Relaxed surfaces of MoS2 (P-3m1)

Miller indices refer to the conventional cell with roughly a = 3.2 Å, c = 6.2 Å. A slab's termination, or an adsorbate's site, needn't be the most stable one. Unless it was free, the lattice is the bulk crystal's, which may come from another functional.

A (0001) slab (2 Mo and 4 S atoms), relaxed in RPBE:
6
Lattice="3.1936 0 0 -1.5968 2.7657 0 0 0 23.7072" pbc="T T F"
S 1.597 0.922 6.144
Mo 0 0 7.74
S 0 1.844 9.335
S 1.597 0.922 14.372
Mo 0 0 15.968
S 0 1.844 17.564

A (0001) slab (6 Mo and 12 S atoms), relaxed in RPBE with the first 9 atoms held:
18
Lattice="0 5.5314 0 -4.7904 2.7657 0 0 0 23.7072" pbc="T T F"
S -1.597 0.922 4.894
S -3.194 3.688 4.894
S 0 3.688 4.894
Mo 0 0 6.49
Mo -1.597 2.766 6.49
Mo -3.194 5.531 6.49
S -3.194 1.844 8.085
S 0 1.844 8.085
S -1.597 4.61 8.085
S -1.597 0.922 13.113
S -3.193 3.687 13.113
S 0 3.687 13.113
Mo 0 0 14.707
Mo -1.597 2.766 14.711
Mo -3.194 5.531 14.707
S -4.79 4.609 16.305
S -1.597 4.61 16.305
S -3.194 7.375 16.305

A (01-13) slab (6 Mo and 12 S atoms), relaxed in r2SCAN with the first 8 atoms held:
18
Lattice="3.1936 0 0 -1.5968 10.2281 0 0 0 24.1111" pbc="T T F"
S 0 0.586 10.352
S 1.597 6.144 10.525
Mo 0 4.487 11.247
S 1.597 2.83 11.969
S 0 8.388 12.142
Mo 1.597 6.731 12.864
S 0 5.074 13.587
S 0 0.403 13.759
S 1.597 1.566 7.26
S 0 8.611 7.769
Mo 0 0.05 8.17
S 0 3.96 8.854
Mo 1.597 2.398 9.691
Mo 0 8.82 14.42
S 1.597 7.257 15.257
Mo 0 0.94 15.941
S 1.597 2.607 16.342
S 0 9.652 16.851

A (01-13) slab (6 Mo and 12 S atoms), relaxed in r2SCAN with the first 9 atoms held:
18
Lattice="3.1936 0 0 -1.5968 10.2281 0 0 0 24.1111" pbc="T T F"
S 1.597 1.566 6.01
S 0 8.611 6.519
Mo 0 0.05 6.92
S 0 3.96 7.604
Mo 1.597 2.398 8.441
S 0 0.586 9.102
S 1.597 6.144 9.275
Mo 0 4.487 9.997
S 1.597 2.83 10.719
S 0 8.554 10.822
Mo 1.597 7.065 11.767
S 0 5.273 12.276
S 0 0.5 12.58
Mo 0 8.909 13.175
S 1.597 7.386 14.1
Mo 0 1.051 14.766
S 1.597 2.701 15.208
S 0 9.753 15.649

A (01-13) slab with H added as an adsorbate (1 H, 12 Mo and 24 S atoms), relaxed in r2SCAN with the first 18 atoms held:
37
Lattice="6.3871 0 0 -1.5968 10.2281 0 0 0 24.1111" pbc="T T F"
S 1.597 1.566 6.01
S 4.79 1.566 6.01
S 0 8.611 6.519
S 3.194 8.611 6.519
Mo 0 0.05 6.92
Mo 3.194 0.05 6.92
S 0 3.96 7.604
S 3.194 3.96 7.604
Mo 1.597 2.398 8.441
Mo 4.79 2.398 8.441
S 0 0.586 9.102
S 3.194 0.586 9.102
S 1.597 6.144 9.275
S 4.79 6.144 9.275
Mo 0 4.487 9.997
Mo 3.194 4.487 9.997
S 1.597 2.83 10.719
S 4.79 2.83 10.719
S 3.151 8.546 10.896
S -0.036 8.336 11.102
Mo 1.827 6.678 11.563
Mo 4.571 6.902 11.825
S -0.019 5.225 12.276
S 3.215 5 12.4
S 6.226 0.579 12.591
S 3.042 0.373 12.665
Mo 3.284 8.899 13.243
Mo -0.365 9.028 13.439
S 1.499 7.438 13.895
S 4.669 7.205 14.161
H 4.564 3.544 14.493
Mo 0.132 0.898 14.822
Mo 2.866 0.888 14.807
S 1.5 2.744 14.854
S 4.662 2.489 15.334
S 3.11 9.775 15.74
S -0.086 9.477 15.769

A (01-13) slab with H added as an adsorbate (1 H, 12 Mo and 24 S atoms), relaxed in r2SCAN with the first 18 atoms held:
37
Lattice="6.3871 0 0 -1.5968 10.2281 0 0 0 24.1111" pbc="T T F"
S 1.597 1.566 6.01
S 4.79 1.566 6.01
S 0 8.611 6.519
S 3.194 8.611 6.519
Mo 0 0.05 6.92
Mo 3.194 0.05 6.92
S 0 3.96 7.604
S 3.194 3.96 7.604
Mo 1.597 2.398 8.441
Mo 4.79 2.398 8.441
S 0 0.586 9.102
S 3.194 0.586 9.102
S 1.597 6.144 9.275
S 4.79 6.144 9.275
Mo 0 4.487 9.997
Mo 3.194 4.487 9.997
S 1.597 2.83 10.719
S 4.79 2.83 10.719
S -0.036 8.554 10.913
S 3.156 8.333 11.13
Mo 5.022 6.688 11.566
Mo 1.377 6.895 11.832
S 3.175 5.22 12.274
S 0.007 4.998 12.396
S 6.224 0.356 12.708
S 3.042 0.562 12.655
Mo 0.08 8.874 13.258
Mo 2.833 9.019 13.492
S 4.691 7.408 13.908
S 1.469 7.176 14.162
S 1.483 2.548 14.723
Mo 3.311 0.829 14.905
Mo 6.056 0.804 14.876
S 4.702 2.622 15.285
S 3.101 9.366 15.835
S -0.092 9.734 15.807
H 1.476 3.012 15.988

A (01-13) slab (12 Mo and 24 S atoms), relaxed in r2SCAN with the first 18 atoms held:
36
Lattice="6.3871 0 0 -1.5968 10.2281 0 0 0 24.1111" pbc="T T F"
S 1.597 1.566 6.01
S 4.79 1.566 6.01
S 0 8.611 6.519
S 3.194 8.611 6.519
Mo 0 0.05 6.92
Mo 3.194 0.05 6.92
S 0 3.96 7.604
S 3.194 3.96 7.604
Mo 1.597 2.398 8.441
Mo 4.79 2.398 8.441
S 0 0.586 9.102
S 3.194 0.586 9.102
S 1.597 6.144 9.275
S 4.79 6.144 9.275
Mo 0 4.487 9.997
Mo 3.194 4.487 9.997
S 1.597 2.83 10.719
S 4.79 2.83 10.719
S 3.184 8.564 10.868
S -0.036 8.372 11.034
Mo 1.858 6.751 11.615
Mo 4.586 6.861 11.757
S 0.006 5.229 12.262
S 3.2 5.011 12.395
S -0.086 0.591 12.542
S 3.093 0.398 12.639
Mo 3.343 8.916 13.221
Mo -0.357 8.954 13.323
S 1.532 7.428 13.901
S 4.694 7.187 14.115
Mo 2.965 0.943 14.775
Mo 0.122 0.973 14.76
S 1.55 2.765 14.997
S 4.722 2.513 15.189
S 3.152 9.753 15.64
S -0.06 9.541 15.692

A (01-13) slab with N added as an adsorbate (12 Mo, 1 N and 24 S atoms), relaxed in r2SCAN with the first 18 atoms held:
37
Lattice="6.3871 0 0 -1.5968 10.2281 0 0 0 24.1111" pbc="T T F"
S 1.597 1.566 6.01
S 4.79 1.566 6.01
S 0 8.611 6.519
S 3.194 8.611 6.519
Mo 0 0.05 6.92
Mo 3.194 0.05 6.92
S 0 3.96 7.604
S 3.194 3.96 7.604
Mo 1.597 2.398 8.441
Mo 4.79 2.398 8.441
S 0 0.586 9.102
S 3.194 0.586 9.102
S 1.597 6.144 9.275
S 4.79 6.144 9.275
Mo 0 4.487 9.997
Mo 3.194 4.487 9.997
S 1.597 2.83 10.719
S 4.79 2.83 10.719
S 3.191 8.594 10.834
S -0.018 8.421 10.954
Mo 4.557 6.837 11.676
Mo 1.823 6.876 11.704
S 0.022 5.253 12.237
S 3.165 5.051 12.376
S 0.002 0.571 12.542
S 3.139 0.389 12.86
Mo -0.278 8.916 13.199
Mo 3.376 8.922 13.167
S 1.594 7.454 13.964
S 4.759 7.195 14.051
S 4.906 2.847 14.424
Mo -0.127 1.009 14.772
Mo 3.459 1.147 15.14
S 0.006 9.745 15.546
S 3.282 9.622 15.682
S 1.274 2.667 15.797
N 2.657 2.059 16.482

A (01-13) slab with N added as an adsorbate (12 Mo, 1 N and 24 S atoms), relaxed in r2SCAN with the first 18 atoms held:
37
Lattice="6.3871 0 0 -1.5968 10.2281 0 0 0 24.1111" pbc="T T F"
S 1.597 1.566 6.01
S 4.79 1.566 6.01
S 0 8.611 6.519
S 3.194 8.611 6.519
Mo 0 0.05 6.92
Mo 3.194 0.05 6.92
S 0 3.96 7.604
S 3.194 3.96 7.604
Mo 1.597 2.398 8.441
Mo 4.79 2.398 8.441
S 0 0.586 9.102
S 3.194 0.586 9.102
S 1.597 6.144 9.275
S 4.79 6.144 9.275
Mo 0 4.487 9.997
Mo 3.194 4.487 9.997
S 1.597 2.83 10.719
S 4.79 2.83 10.719
S 3.192 8.6 10.815
S 0.001 8.595 10.864
Mo 1.622 7.1 11.77
Mo 4.765 7.106 11.769
S -0.005 5.313 12.249
S 3.198 5.292 12.259
S -0.013 0.482 12.752
S 3.205 0.484 12.751
Mo 0.003 8.881 13.233
Mo 3.19 8.851 13.18
S 1.599 7.353 14.125
S 4.788 7.357 14.123
S 1.596 2.947 14.377
Mo 0.192 1.051 14.988
Mo 3.001 1.051 14.988
S 4.79 2.594 15.386
S 3.193 9.763 15.627
S 0 9.562 15.776
N 1.596 2.241 15.88

A (01-13) slab (12 Mo and 24 S atoms), relaxed in r2SCAN with the first 18 atoms held:
36
Lattice="6.3871 0 0 -1.5968 10.2281 0 0 0 24.1111" pbc="T T F"
S 1.597 1.566 6.01
S 4.79 1.566 6.01
S 0 8.611 6.519
S 3.194 8.611 6.519
Mo 0 0.05 6.92
Mo 3.194 0.05 6.92
S 0 3.96 7.604
S 3.194 3.96 7.604
Mo 1.597 2.398 8.441
Mo 4.79 2.398 8.441
S 0 0.586 9.102
S 3.194 0.586 9.102
S 1.597 6.144 9.275
S 4.79 6.144 9.275
Mo 0 4.487 9.997
Mo 3.194 4.487 9.997
S 1.597 2.83 10.719
S 4.79 2.83 10.719
S 0.038 8.403 10.948
S 3.194 8.592 10.863
Mo 1.796 6.878 11.719
Mo 4.571 6.865 11.713
S -0.012 5.253 12.253
S 3.205 5.061 12.37
S 3.211 0.577 12.536
S 0.05 0.414 12.61
Mo 0.264 8.916 13.225
Mo 3.012 8.929 13.214
S 4.795 7.442 13.971
S 1.642 7.204 14.076
Mo 0.188 0.954 14.748
Mo 3.05 0.972 14.748
S 1.611 2.764 14.988
S 4.825 2.521 15.175
S 0.035 9.554 15.647
S 3.197 9.761 15.629

A (01-13) slab (12 Mo and 24 S atoms), relaxed in r2SCAN with the first 18 atoms held:
36
Lattice="6.3871 0 0 -1.5968 10.2281 0 0 0 24.1111" pbc="T T F"
S 1.597 1.566 6.01
S 4.79 1.566 6.01
S 0 8.611 6.519
S 3.194 8.611 6.519
Mo 0 0.05 6.92
Mo 3.194 0.05 6.92
S 0 3.96 7.604
S 3.194 3.96 7.604
Mo 1.597 2.398 8.441
Mo 4.79 2.398 8.441
S 0 0.586 9.102
S 3.194 0.586 9.102
S 1.597 6.144 9.275
S 4.79 6.144 9.275
Mo 0 4.487 9.997
Mo 3.194 4.487 9.997
S 1.597 2.83 10.719
S 4.79 2.83 10.719
S 3.204 8.567 10.867
S 0.036 8.376 11.036
Mo 4.529 6.751 11.616
Mo 1.803 6.861 11.755
S -0.006 5.228 12.261
S 3.188 5.01 12.394
S 3.281 0.594 12.549
S 0.102 0.399 12.639
Mo 3.045 8.914 13.219
Mo 0.358 8.955 13.325
S 4.855 7.428 13.902
S 1.693 7.185 14.113
Mo 0.225 0.943 14.779
Mo 3.07 0.968 14.767
S 1.642 2.759 15.02
S 4.857 2.511 15.193
S 3.234 9.749 15.643
S 0.055 9.536 15.693

A (0001) slab with N added as an adsorbate (6 Mo, 1 N and 12 S atoms), relaxed in RPBE with the first 9 atoms held:
19
Lattice="0 5.5314 0 -4.7904 2.7657 0 0 0 23.7072" pbc="T T F"
S -1.597 0.922 4.894
S -3.194 3.688 4.894
S 0 3.688 4.894
Mo 0 0 6.49
Mo -1.597 2.766 6.49
Mo -3.194 5.531 6.49
S -3.194 1.844 8.085
S 0 1.844 8.085
S -1.597 4.61 8.085
S -3.157 3.667 13.108
S 0 3.73 13.108
S -1.633 6.432 13.108
Mo 0 0.078 14.68
Mo -1.529 2.727 14.68
Mo -3.261 5.493 14.68
S -3.194 1.844 16.252
S -1.597 4.61 16.252
S 0 1.844 16.427
N 0 1.844 17.927

A (0001) slab with N added as an adsorbate (6 Mo, 1 N and 12 S atoms), relaxed in RPBE with the first 9 atoms held:
19
Lattice="0 5.5314 0 -4.7904 2.7657 0 0 0 23.7072" pbc="T T F"
S -1.597 0.922 4.894
S -3.194 3.688 4.894
S 0 3.688 4.894
Mo 0 0 6.49
Mo -1.597 2.766 6.49
Mo -3.194 5.531 6.49
S -3.194 1.844 8.085
S 0 1.844 8.085
S -1.597 4.61 8.085
S -3.291 3.632 12.946
S -0.097 3.73 13.142
S -1.608 6.348 13.142
Mo -1.855 2.723 14.556
Mo -3.36 5.329 14.556
Mo -4.666 2.837 14.742
S -1.639 4.585 16.083
S -3.076 1.97 16.455
S -4.622 4.648 16.455
N -4.251 3.077 17.023

A (0001) slab (6 Mo and 12 S atoms), relaxed in RPBE with the first 9 atoms held:
18
Lattice="0 5.5314 0 -4.7904 2.7657 0 0 0 23.7072" pbc="T T F"
S -1.597 0.922 4.894
S -3.194 3.688 4.894
S 0 3.688 4.894
Mo 0 0 6.49
Mo -1.597 2.766 6.49
Mo -3.194 5.531 6.49
S -3.194 1.844 8.085
S 0 1.844 8.085
S -1.597 4.61 8.085
S -3.164 3.67 13.121
S 0 3.722 13.121
S -1.627 6.436 13.121
Mo 0 0.216 14.706
Mo -1.41 2.658 14.706
Mo -3.38 5.424 14.706
S -3.194 1.844 16.202
S -1.597 4.61 16.202
S 0 1.844 16.432

A (0001) slab with H added as an adsorbate (1 H, 6 Mo and 12 S atoms), relaxed in RPBE with the first 9 atoms held:
19
Lattice="0 5.5314 0 -4.7904 2.7657 0 0 0 23.7072" pbc="T T F"
S -1.597 0.922 4.894
S -3.194 3.688 4.894
S 0 3.688 4.894
Mo 0 0 6.49
Mo -1.597 2.766 6.49
Mo -3.194 5.531 6.49
S -3.194 1.844 8.085
S 0 1.844 8.085
S -1.597 4.61 8.085
S -3.246 3.613 13.09
S -4.75 6.508 13.09
S -1.726 6.525 13.128
Mo -0.285 5.628 14.636
Mo -1.448 2.99 14.681
Mo -3.214 5.275 14.691
S -3.032 1.753 16.288
S -0.045 1.872 16.305
S -1.647 4.619 16.368
H -4.201 7.884 16.671

A (0001) slab (6 Mo and 12 S atoms), relaxed in RPBE with the first 9 atoms held:
18
Lattice="0 5.5314 0 -4.7904 2.7657 0 0 0 23.7072" pbc="T T F"
S -1.597 0.922 4.894
S -3.194 3.688 4.894
S 0 3.688 4.894
Mo 0 0 6.49
Mo -1.597 2.766 6.49
Mo -3.194 5.531 6.49
S -3.194 1.844 8.085
S 0 1.844 8.085
S -1.597 4.61 8.085
S -3.051 3.695 13.165
S -0.013 3.695 13.165
S -1.532 6.326 13.165
Mo -1.532 2.443 14.769
Mo -4.478 2.871 14.769
Mo -3.376 5.637 14.769
S -1.532 4.572 15.994
S -3.129 1.806 16.442
S -4.725 4.572 16.442

A (0001) slab with OH added as an adsorbate (1 H, 6 Mo, 1 O and 12 S atoms), relaxed in RPBE with the first 9 atoms held:
20
Lattice="0 5.5314 0 -4.7904 2.7657 0 0 0 23.7072" pbc="T T F"
S -1.597 0.922 4.894
S -3.194 3.688 4.894
S 0 3.688 4.894
Mo 0 0 6.49
Mo -1.597 2.766 6.49
Mo -3.194 5.531 6.49
S -3.194 1.844 8.085
S 0 1.844 8.085
S -1.597 4.61 8.085
S -1.532 0.932 13.181
S -0.026 3.547 13.179
S -3.31 3.698 13.178
Mo -1.878 2.874 14.779
Mo -0.027 5.196 14.783
Mo -2.966 5.635 14.779
S -0.026 1.805 15.943
S -1.626 4.569 16.462
S -3.216 7.331 16.461
O -4.733 4.635 17.647
H -0.786 1.489 17.97

A (01-13) slab with C added as an adsorbate (1 C, 12 Mo and 24 S atoms), relaxed in r2SCAN with the first 18 atoms held:
37
Lattice="6.3871 0 0 -1.5968 10.2281 0 0 0 24.1111" pbc="T T F"
S 1.597 1.566 6.01
S 4.79 1.566 6.01
S 0 8.611 6.519
S 3.194 8.611 6.519
Mo 0 0.05 6.92
Mo 3.194 0.05 6.92
S 0 3.96 7.604
S 3.194 3.96 7.604
Mo 1.597 2.398 8.441
Mo 4.79 2.398 8.441
S 0 0.586 9.102
S 3.194 0.586 9.102
S 1.597 6.144 9.275
S 4.79 6.144 9.275
Mo 0 4.487 9.997
Mo 3.194 4.487 9.997
S 1.597 2.83 10.719
S 4.79 2.83 10.719
S 0.007 8.565 10.864
S 3.164 8.357 11.121
Mo 5.045 6.762 11.589
Mo 1.378 6.902 11.808
S 3.181 5.239 12.253
S 0.001 5.025 12.391
S 3.037 0.617 12.629
S 6.255 0.341 12.671
Mo 0.108 8.909 13.221
Mo 2.853 9.102 13.484
S 4.708 7.451 13.9
S 1.529 7.211 14.124
Mo 6.278 0.483 14.919
Mo 3.248 0.893 14.873
S 1.337 2.908 14.96
C -0.25 2.388 15.201
S 4.532 2.932 15.358
S 0.111 9.598 15.833
S 3.059 9.431 15.887

A (01-13) slab with C added as an adsorbate (1 C, 12 Mo and 24 S atoms), relaxed in r2SCAN with the first 18 atoms held:
37
Lattice="6.3871 0 0 -1.5968 10.2281 0 0 0 24.1111" pbc="T T F"
S 1.597 1.566 6.01
S 4.79 1.566 6.01
S 0 8.611 6.519
S 3.194 8.611 6.519
Mo 0 0.05 6.92
Mo 3.194 0.05 6.92
S 0 3.96 7.604
S 3.194 3.96 7.604
Mo 1.597 2.398 8.441
Mo 4.79 2.398 8.441
S 0 0.586 9.102
S 3.194 0.586 9.102
S 1.597 6.144 9.275
S 4.79 6.144 9.275
Mo 0 4.487 9.997
Mo 3.194 4.487 9.997
S 1.597 2.83 10.719
S 4.79 2.83 10.719
S 0.029 8.404 10.846
S 3.181 8.601 10.845
Mo 4.547 6.849 11.666
Mo 1.792 6.888 11.699
S -0.018 5.261 12.237
S 3.19 5.074 12.386
S 3.143 0.638 12.549
S 0.03 0.406 12.627
Mo 0.211 8.917 13.027
Mo 2.932 9.007 13.22
S 4.82 7.528 13.925
S 1.568 7.267 14.048
Mo 0.079 0.845 14.823
Mo 3.087 0.856 14.873
S 4.788 2.442 15.255
S 1.483 2.667 15.311
S 3.154 9.609 15.654
S -0.1 9.908 16.266
C 1.828 1.384 16.457

A (01-13) slab with O added as an adsorbate (12 Mo, 1 O and 24 S atoms), relaxed in r2SCAN with the first 18 atoms held:
37
Lattice="6.3871 0 0 -1.5968 10.2281 0 0 0 24.1111" pbc="T T F"
S 1.597 1.566 6.01
S 4.79 1.566 6.01
S 0 8.611 6.519
S 3.194 8.611 6.519
Mo 0 0.05 6.92
Mo 3.194 0.05 6.92
S 0 3.96 7.604
S 3.194 3.96 7.604
Mo 1.597 2.398 8.441
Mo 4.79 2.398 8.441
S 0 0.586 9.102
S 3.194 0.586 9.102
S 1.597 6.144 9.275
S 4.79 6.144 9.275
Mo 0 4.487 9.997
Mo 3.194 4.487 9.997
S 1.597 2.83 10.719
S 4.79 2.83 10.719
S -0.013 8.577 10.862
S 3.184 8.389 11.068
Mo 5.069 6.747 11.591
Mo 1.395 6.883 11.772
S 3.205 5.24 12.249
S 0.026 5.015 12.394
S 3.075 0.587 12.556
S 6.299 0.394 12.855
Mo 0.177 8.91 13.215
Mo 2.85 8.988 13.362
S 4.732 7.435 13.885
S 1.533 7.185 14.128
S 4.605 2.816 14.601
Mo 3.26 0.934 14.797
Mo 5.99 1.012 15.044
S -0.089 9.697 15.596
S 1.834 2.611 15.722
S 3.053 9.527 15.778
O 0.479 2.033 16.44

A (01-13) slab with O added as an adsorbate (12 Mo, 1 O and 24 S atoms), relaxed in r2SCAN with the first 18 atoms held:
37
Lattice="6.3871 0 0 -1.5968 10.2281 0 0 0 24.1111" pbc="T T F"
S 1.597 1.566 6.01
S 4.79 1.566 6.01
S 0 8.611 6.519
S 3.194 8.611 6.519
Mo 0 0.05 6.92
Mo 3.194 0.05 6.92
S 0 3.96 7.604
S 3.194 3.96 7.604
Mo 1.597 2.398 8.441
Mo 4.79 2.398 8.441
S 0 0.586 9.102
S 3.194 0.586 9.102
S 1.597 6.144 9.275
S 4.79 6.144 9.275
Mo 0 4.487 9.997
Mo 3.194 4.487 9.997
S 1.597 2.83 10.719
S 4.79 2.83 10.719
S 3.18 8.579 10.863
S -0.046 8.398 10.981
Mo 1.832 6.805 11.669
Mo 4.591 6.873 11.735
S 0.005 5.239 12.257
S 3.192 5.036 12.378
S -0.064 0.588 12.563
S 3.113 0.412 12.667
Mo 3.367 8.915 13.213
Mo -0.304 8.931 13.256
S 1.563 7.431 13.933
S 4.728 7.191 14.091
Mo 0.076 0.973 14.795
Mo 2.97 0.952 14.82
S 1.544 2.713 14.868
O 1.591 4.129 15.264
S 4.717 2.477 15.399
S 3.151 9.694 15.628
S -0.08 9.554 15.683

A (01-13) slab with O added as an adsorbate (12 Mo, 1 O and 24 S atoms), relaxed in r2SCAN with the first 18 atoms held:
37
Lattice="6.3871 0 0 -1.5968 10.2281 0 0 0 24.1111" pbc="T T F"
S 1.597 1.566 6.01
S 4.79 1.566 6.01
S 0 8.611 6.519
S 3.194 8.611 6.519
Mo 0 0.05 6.92
Mo 3.194 0.05 6.92
S 0 3.96 7.604
S 3.194 3.96 7.604
Mo 1.597 2.398 8.441
Mo 4.79 2.398 8.441
S 0 0.586 9.102
S 3.194 0.586 9.102
S 1.597 6.144 9.275
S 4.79 6.144 9.275
Mo 0 4.487 9.997
Mo 3.194 4.487 9.997
S 1.597 2.83 10.719
S 4.79 2.83 10.719
S 3.21 8.572 10.881
S 0.02 8.375 11.095
Mo 4.515 6.726 11.574
Mo 1.8 6.9 11.811
S -0.004 5.237 12.256
S 3.171 5.013 12.398
S 3.317 0.629 12.639
S 0.094 0.373 12.697
Mo 3.03 8.927 13.243
Mo 0.364 9.019 13.408
S 4.866 7.433 13.865
S 1.682 7.199 14.157
S 1.517 2.792 14.704
Mo 0.21 0.898 14.847
Mo 2.983 0.999 14.909
S 4.907 2.553 15.578
S 3.235 9.664 15.628
S 0.016 9.523 15.783
O 3.795 1.87 16.546

A (01-13) slab with O added as an adsorbate (12 Mo, 1 O and 24 S atoms), relaxed in r2SCAN with the first 18 atoms held:
37
Lattice="6.3871 0 0 -1.5968 10.2281 0 0 0 24.1111" pbc="T T F"
S 1.597 1.566 6.01
S 4.79 1.566 6.01
S 0 8.611 6.519
S 3.194 8.611 6.519
Mo 0 0.05 6.92
Mo 3.194 0.05 6.92
S 0 3.96 7.604
S 3.194 3.96 7.604
Mo 1.597 2.398 8.441
Mo 4.79 2.398 8.441
S 0 0.586 9.102
S 3.194 0.586 9.102
S 1.597 6.144 9.275
S 4.79 6.144 9.275
Mo 0 4.487 9.997
Mo 3.194 4.487 9.997
S 1.597 2.83 10.719
S 4.79 2.83 10.719
S 3.212 8.574 10.905
S 0.02 8.386 11.121
Mo 4.525 6.723 11.589
Mo 1.802 6.87 11.795
S -0.003 5.221 12.259
S 3.182 4.999 12.392
S 3.295 0.574 12.685
S 0.099 0.359 12.82
Mo 3.036 8.881 13.261
Mo 0.363 8.936 13.438
S 4.862 7.382 13.897
S 1.699 7.133 14.154
S 1.657 2.829 14.55
Mo 0.252 0.882 15.01
Mo 3.06 0.897 14.955
S 4.867 2.401 15.521
S 3.258 9.624 15.676
S 0.071 9.418 15.837
O 1.664 2.081 16.036

A (01-13) slab with O added as an adsorbate (12 Mo, 1 O and 24 S atoms), relaxed in r2SCAN with the first 18 atoms held:
37
Lattice="6.3871 0 0 -1.5968 10.2281 0 0 0 24.1111" pbc="T T F"
S 1.597 1.566 6.01
S 4.79 1.566 6.01
S 0 8.611 6.519
S 3.194 8.611 6.519
Mo 0 0.05 6.92
Mo 3.194 0.05 6.92
S 0 3.96 7.604
S 3.194 3.96 7.604
Mo 1.597 2.398 8.441
Mo 4.79 2.398 8.441
S 0 0.586 9.102
S 3.194 0.586 9.102
S 1.597 6.144 9.275
S 4.79 6.144 9.275
Mo 0 4.487 9.997
Mo 3.194 4.487 9.997
S 1.597 2.83 10.719
S 4.79 2.83 10.719
S 3.198 8.588 10.878
S 0.037 8.398 10.967
Mo 1.795 6.873 11.733
Mo 4.567 6.852 11.719
S -0.013 5.245 12.254
S 3.203 5.05 12.373
S 0.046 0.413 12.644
S 3.228 0.575 12.565
Mo 0.263 8.922 13.246
Mo 3.002 8.913 13.235
S 4.792 7.42 13.972
S 1.632 7.187 14.087
Mo 0.229 0.926 14.792
Mo 3.028 0.94 14.789
S 1.616 2.764 14.914
O 4.86 3.878 15.287
S 4.831 2.392 15.35
S 3.199 9.727 15.643
S 0.037 9.507 15.685

A (0001) slab (2 Mo and 4 S atoms), relaxed in RPBE:
6
Lattice="3.22 0 0 -1.61 2.7886 0 0 0 23.6681" pbc="T T F"
S 1.61 0.93 6.178
Mo 0 0 7.761
S 0 1.859 9.343
S 1.61 0.93 14.325
Mo 0 0 15.908
S 0 1.859 17.49

A (0001) slab (6 Mo and 12 S atoms), relaxed in RPBE with the first 9 atoms held:
18
Lattice="0 5.5773 0 -4.8301 2.7886 0 0 0 23.6681" pbc="T T F"
S -1.61 0.93 4.928
S -3.22 3.718 4.928
S 0 3.718 4.928
Mo 0 0 6.511
Mo -1.61 2.789 6.511
Mo -3.22 5.577 6.511
S -3.22 1.859 8.093
S 0 1.859 8.093
S -1.61 4.648 8.093
S -1.609 0.929 13.049
S -3.221 3.718 13.049
S 0 3.719 13.049
Mo 0 0 14.635
Mo -1.61 2.789 14.629
Mo -3.22 5.577 14.629
S -3.219 1.859 16.214
S 0 1.86 16.214
S -1.611 4.647 16.214

A (01-13) slab (6 Mo and 12 S atoms), relaxed in r2SCAN with the first 8 atoms held:
18
Lattice="3.22 0 0 -1.61 10.2757 0 0 0 24.1092" pbc="T T F"
S 0 0.618 10.342
S 1.61 6.193 10.529
Mo 0 4.541 11.245
S 1.61 2.888 11.961
S 0 8.464 12.148
Mo 1.61 6.811 12.864
S 0 5.158 13.581
S 0 0.458 13.767
S 1.61 1.609 7.258
S 0 8.71 7.764
Mo 0 0.094 8.158
S 0 3.995 8.859
Mo 1.61 2.436 9.688
Mo 0 8.916 14.421
S 1.61 7.356 15.25
Mo 0 0.982 15.951
S 1.61 2.642 16.345
S 0 9.743 16.851

A (01-13) slab (6 Mo and 12 S atoms), relaxed in r2SCAN with the first 9 atoms held:
18
Lattice="3.22 0 0 -1.61 10.2757 0 0 0 24.1092" pbc="T T F"
S 1.61 1.609 6.008
S 0 8.71 6.514
Mo 0 0.094 6.908
S 0 3.995 7.609
Mo 1.61 2.436 8.438
S 0 0.618 9.092
S 1.61 6.193 9.279
Mo 0 4.541 9.995
S 1.61 2.888 10.711
S 0 8.613 10.792
Mo 1.61 7.144 11.751
S 0 5.354 12.263
S 0 0.517 12.533
Mo 0 8.982 13.144
S 1.61 7.476 14.082
Mo 0 1.092 14.711
S 1.61 2.741 15.126
S 0 9.856 15.606

A (01-13) slab with N added as an adsorbate (12 Mo, 1 N and 24 S atoms), relaxed in r2SCAN with the first 18 atoms held:
37
Lattice="6.4401 0 0 -1.61 10.2757 0 0 0 24.1092" pbc="T T F"
S 1.61 1.609 6.008
S 4.83 1.609 6.008
S 0 8.71 6.514
S 3.22 8.71 6.514
Mo 0 0.094 6.908
Mo 3.22 0.094 6.908
S 0 3.995 7.609
S 3.22 3.995 7.609
Mo 1.61 2.436 8.438
Mo 4.83 2.436 8.438
S 0 0.618 9.092
S 3.22 0.618 9.092
S 1.61 6.193 9.279
S 4.83 6.193 9.279
Mo 0 4.541 9.995
Mo 3.22 4.541 9.995
S 1.61 2.888 10.711
S 4.83 2.888 10.711
S 3.218 8.645 10.809
S -0.02 8.47 10.937
Mo 1.846 6.935 11.691
Mo 4.588 6.898 11.665
S 0.021 5.329 12.227
S 3.191 5.12 12.374
S -0.004 0.588 12.497
S 3.161 0.402 12.812
Mo 3.405 8.995 13.142
Mo -0.289 8.991 13.172
S 1.603 7.542 13.941
S 4.795 7.28 14.039
S 4.94 2.873 14.354
Mo -0.141 1.047 14.723
Mo 3.481 1.184 15.078
S -0.002 9.848 15.501
S 3.301 9.719 15.647
S 1.276 2.712 15.716
N 2.665 2.118 16.396

A (01-13) slab with N added as an adsorbate (12 Mo, 1 N and 24 S atoms), relaxed in r2SCAN with the first 18 atoms held:
37
Lattice="6.4401 0 0 -1.61 10.2757 0 0 0 24.1092" pbc="T T F"
S 1.61 1.609 6.008
S 4.83 1.609 6.008
S 0 8.71 6.514
S 3.22 8.71 6.514
Mo 0 0.094 6.908
Mo 3.22 0.094 6.908
S 0 3.995 7.609
S 3.22 3.995 7.609
Mo 1.61 2.436 8.438
Mo 4.83 2.436 8.438
S 0 0.618 9.092
S 3.22 0.618 9.092
S 1.61 6.193 9.279
S 4.83 6.193 9.279
Mo 0 4.541 9.995
Mo 3.22 4.541 9.995
S 1.61 2.888 10.711
S 4.83 2.888 10.711
S 0.001 8.611 10.842
S 3.214 8.677 10.763
Mo 1.692 7.161 11.744
Mo 4.743 7.171 11.743
S -0.007 5.405 12.218
S 3.228 5.332 12.274
S -0.002 0.49 12.699
S 3.224 0.504 12.687
Mo 3.203 8.926 13.134
Mo 0.025 8.933 13.195
S 1.626 7.423 14.099
S 4.821 7.447 14.088
S 1.606 2.973 14.304
Mo 0.196 1.082 14.922
Mo 3.022 1.082 14.92
S 4.83 2.617 15.294
S 3.218 9.863 15.57
S 0.004 9.649 15.724
N 1.61 2.27 15.809
